Relaxed surfaces of Zr6Co7Al16 (Fm-3m)

Miller indices refer to the conventional cell with roughly a = 12.0 Å. A slab's termination, or an adsorbate's site, needn't be the most stable one. Unless it was free, the lattice is the bulk crystal's, which may come from another functional.

A (110) slab (32 Al, 14 Co and 12 Zr atoms, net moment 11.4 μB), relaxed in r2SCAN with the first 27 atoms held:
58
Lattice="8.4888 0 0 0 12.0049 0 0 0 22.0758" pbc="T T F"
Zr 2.554 0 9.19
Zr 5.935 0 9.19
Al 4.244 4.58 9.511
Al 4.244 7.424 9.511
Co 2.122 3.001 9.622
Co 6.367 3.001 9.622
Co 2.122 9.004 9.622
Co 6.367 9.004 9.622
Al 0 1.422 9.733
Al 0 10.583 9.733
Zr 1.69 6.002 10.054
Zr 6.798 6.002 10.054
Al 4.244 2.002 10.331
Al 4.244 10.003 10.331
Co 0 0 11.744
Co 4.244 0 11.744
Al 2.011 1.422 11.744
Al 6.478 1.422 11.744
Zr 0 3.612 11.744
Al 2.831 4 11.744
Al 5.657 4 11.744
Co 4.244 6.002 11.744
Al 2.831 8.005 11.744
Al 5.657 8.005 11.744
Zr 0 8.393 11.744
Al 2.011 10.583 11.744
Al 6.478 10.583 11.744
Al 1.38 2.001 7.394
Al 7.109 2.001 7.394
Al 1.38 10.004 7.394
Al 7.109 10.004 7.394
Al 2.246 4.571 7.514
Al 6.243 4.571 7.514
Al 2.246 7.434 7.514
Al 6.243 7.434 7.514
Zr 4.244 2.418 7.571
Co 4.244 6.002 7.575
Zr 4.244 9.587 7.571
Co 0 0 7.727
Co 0 6.002 7.771
Al 0 3.938 8.882
Al 0 8.067 8.882
Al 4.244 1.997 13.272
Al 4.244 10.008 13.272
Zr 1.705 6.002 13.448
Zr 6.784 6.002 13.448
Al 0 1.449 13.833
Co 2.04 2.99 13.762
Co 6.449 2.99 13.762
Co 2.04 9.015 13.762
Co 6.449 9.015 13.762
Al 0 10.556 13.833
Al 4.244 4.524 13.993
Al 4.244 7.481 13.993
Zr 2.51 0 14.181
Zr 5.979 0 14.181
Al 0 3.98 14.636
Al 0 8.025 14.636

A (110) slab (32 Al, 14 Co and 12 Zr atoms, net moment 11.1 μB), relaxed in r2SCAN with the first 29 atoms held:
58
Lattice="8.4888 0 0 0 12.0049 0 0 0 22.0758" pbc="T T F"
Al 1.38 2.001 6.144
Al 7.109 2.001 6.144
Al 1.38 10.004 6.144
Al 7.109 10.004 6.144
Zr 4.244 2.418 6.321
Al 2.246 4.571 6.264
Al 6.243 4.571 6.264
Co 4.244 6.002 6.325
Al 2.246 7.434 6.264
Al 6.243 7.434 6.264
Zr 4.244 9.587 6.321
Co 0 0 6.477
Co 0 6.002 6.521
Al 0 3.938 7.632
Al 0 8.067 7.632
Zr 2.554 0 7.94
Zr 5.935 0 7.94
Al 4.244 4.58 8.261
Al 4.244 7.424 8.261
Co 2.122 3.001 8.372
Co 6.367 3.001 8.372
Co 2.122 9.004 8.372
Co 6.367 9.004 8.372
Al 0 1.422 8.483
Al 0 10.583 8.483
Zr 1.69 6.002 8.804
Zr 6.798 6.002 8.804
Al 4.244 2.002 9.081
Al 4.244 10.003 9.081
Co 4.244 6.002 10.418
Co 0 0 10.497
Al 2.017 1.435 10.466
Al 6.472 1.435 10.466
Zr 0 3.626 10.513
Al 2.842 4.015 10.492
Al 5.646 4.015 10.492
Al 2.842 7.99 10.492
Al 5.646 7.99 10.492
Zr 0 8.379 10.513
Al 2.017 10.57 10.466
Al 6.472 10.57 10.466
Co 4.244 0 10.573
Al 4.244 2.029 12.032
Al 4.244 9.976 12.032
Zr 1.694 6.002 12.203
Zr 6.794 6.002 12.203
Co 2.036 3.005 12.503
Co 6.453 3.005 12.503
Co 2.036 9 12.503
Co 6.453 9 12.503
Al 0 1.447 12.575
Al 0 10.558 12.575
Al 4.244 4.558 12.739
Al 4.244 7.447 12.739
Zr 2.527 0 12.898
Zr 5.962 0 12.898
Al 0 3.975 13.399
Al 0 8.03 13.399

A (110) slab with H added as an adsorbate (32 Al, 14 Co, 1 H and 12 Zr atoms, net moment 11 μB), relaxed in r2SCAN with the first 29 atoms held:
59
Lattice="8.4888 0 0 0 12.0049 0 0 0 22.0758" pbc="T T F"
Al 0 3.98 6.189
Al 0 8.025 6.189
Zr 2.51 0 6.645
Zr 5.979 0 6.645
Al 4.244 4.524 6.833
Al 4.244 7.481 6.833
Al 0 1.449 6.993
Al 0 10.556 6.993
Co 2.04 2.99 7.064
Co 6.449 2.99 7.064
Co 2.04 9.015 7.064
Co 6.449 9.015 7.064
Zr 1.705 6.002 7.377
Zr 6.784 6.002 7.377
Al 4.244 1.997 7.554
Al 4.244 10.008 7.554
Co 0 0 9.081
Co 4.244 0 9.081
Al 2.011 1.422 9.081
Al 6.478 1.422 9.081
Zr 0 3.612 9.081
Al 2.831 4 9.081
Al 5.657 4 9.081
Co 4.244 6.002 9.081
Al 2.831 8.005 9.081
Al 5.657 8.005 9.081
Zr 0 8.393 9.081
Al 2.011 10.583 9.081
Al 6.478 10.583 9.081
Al 4.244 1.983 10.477
Al 4.244 10.022 10.477
Zr 1.659 6.002 10.774
Zr 6.83 6.002 10.774
Al 0 1.419 11.078
Al 0 10.586 11.078
Co 2.129 2.991 11.171
Co 6.36 2.991 11.171
Co 2.129 9.014 11.171
Co 6.36 9.014 11.171
Al 4.244 4.577 11.293
Al 4.244 7.428 11.293
Zr 2.594 0 11.715
Zr 5.895 0 11.715
Al 0 3.913 11.939
Al 0 8.092 11.939
H 4.244 0 13.019
Co 0 6.002 13.028
Co 0 0 13.102
Zr 4.244 2.417 13.242
Co 4.244 6.002 13.227
Zr 4.244 9.588 13.242
Al 2.259 4.565 13.287
Al 6.23 4.565 13.287
Al 2.259 7.44 13.287
Al 6.23 7.44 13.287
Al 1.383 2.009 13.419
Al 7.105 2.009 13.419
Al 1.383 9.996 13.419
Al 7.105 9.996 13.419

A (110) slab with H added as an adsorbate (32 Al, 14 Co, 1 H and 12 Zr atoms, net moment 10.3 μB), relaxed in r2SCAN with the first 29 atoms held:
59
Lattice="8.4888 0 0 0 12.0049 0 0 0 22.0758" pbc="T T F"
Al 1.38 2.001 6.144
Al 7.109 2.001 6.144
Al 1.38 10.004 6.144
Al 7.109 10.004 6.144
Zr 4.244 2.418 6.321
Al 2.246 4.571 6.264
Al 6.243 4.571 6.264
Co 4.244 6.002 6.325
Al 2.246 7.434 6.264
Al 6.243 7.434 6.264
Zr 4.244 9.587 6.321
Co 0 0 6.477
Co 0 6.002 6.521
Al 0 3.938 7.632
Al 0 8.067 7.632
Zr 2.554 0 7.94
Zr 5.935 0 7.94
Al 4.244 4.58 8.261
Al 4.244 7.424 8.261
Co 2.122 3.001 8.372
Co 6.367 3.001 8.372
Co 2.122 9.004 8.372
Co 6.367 9.004 8.372
Al 0 1.422 8.483
Al 0 10.583 8.483
Zr 1.69 6.002 8.804
Zr 6.798 6.002 8.804
Al 4.244 2.002 9.081
Al 4.244 10.003 9.081
Co 4.244 6.002 10.408
Co 0 0 10.484
Al 2.015 1.425 10.476
Al 6.474 1.425 10.476
Zr 0 3.621 10.514
Al 2.839 4.018 10.488
Al 5.649 4.018 10.488
Al 2.839 7.986 10.488
Al 5.649 7.986 10.488
Zr 0 8.384 10.514
Al 2.015 10.579 10.476
Al 6.474 10.58 10.476
Co 4.244 0 10.619
Al 4.244 2.059 12.004
Al 4.244 9.946 12.004
Zr 1.692 6.002 12.207
Zr 6.796 6.002 12.207
Co 2.031 3.01 12.498
Co 6.458 3.01 12.497
Co 2.031 8.995 12.498
Co 6.458 8.995 12.497
Al 0 1.437 12.565
Al 0 10.568 12.565
Al 4.244 4.572 12.74
Al 4.244 7.433 12.74
Zr 2.586 0 12.938
Zr 5.903 0 12.938
Al 0 3.973 13.404
Al 0 8.031 13.404
H 4.244 0 14.068
